YInOSe2 (P4/nmm)

YInOSe2 was built from LaInOSe2 (Aem2; itself a constructed crystal) by replacing La by Y.

Structure relaxed by r2SCAN in our DFT code. Relaxed separately: the hybrid HSE06 (our DFT code), PBEsol (our DFT code) and the machine-learned potential SevenNet-l3i5.

Computing times, on virtual CPUs of a shared AMD EPYC server
Method | k-points | One run
r2SCAN (our DFT code) | 3×8×8 | 79 s on 1 CPU
r2SCAN (VASP) | 3×8×8 | not given
PBEsol (our DFT code) | 3×8×8 | 86 s on 1 CPU
r2SCAN+D3(BJ)-ATM (our DFT code) | 3×8×8 | 45 s on 1 CPU
MS1 (VASP) | 3×8×8 | not given
HSE06 (our DFT code) | 3×8×8 | 50 s on 8 CPUs
SevenNet-l3i5 | n/a | under 1 s on 1 CPU
One run is the wall time to compute the 10-atom cell from scratch, at fixed geometry with those k-points, plus any analysis of its bands, orbitals and charges, which differs between methods.

The crystal is tetragonal (P4/nmm). Its primitive cell in extended XYZ format, in Å:
10
Lattice="13.4902 0 0 0 2.805 2.8053 0 -2.805 2.8053" pbc="T T T"
O 0 0 4.294
O 0 0 1.489
Se 2.653 -1.402 2.891
Se 10.837 1.402 2.891
Se 5.588 1.402 2.891
Se 7.902 -1.402 2.891
In 5.175 -1.402 2.891
In 8.315 1.402 2.891
Y 1.09 1.402 2.891
Y 12.4 -1.402 2.891

Y has 4 O at 2.26 Å; In has 6 Se at 2.52 to 2.84 Å.

Property | r2SCAN | HSE06 | PBEsol | SevenNet-l3i5
Band gap (eV) | 1.17 | 1.65 | 0.73 | n/a
Formation energy (eV/atom) | −2.015 | −1.917 | −1.803 | −1.746
Volume per atom (Å³) | 21.23 | 21.15 | 20.72 | 21.71
Bulk modulus (GPa) | n/a | 77 | 77 | 67
Harmonic-mean electron mass (m_e) | n/a | 0.211 | 0.160 | n/a
Shear modulus (GPa) | n/a | 31 | 33 | 22
Debye temperature from elasticity (K) | n/a | 274 | 284 | 232
Highest TO phonon at Γ (cm⁻¹) | n/a | 494 | 488 | 488

In r2SCAN the gap is direct; the valence edge is mainly Se p; the conduction edge is mainly In s and Se p.

At 0 K, PBEsol finds no imaginary vibration at the zone centre.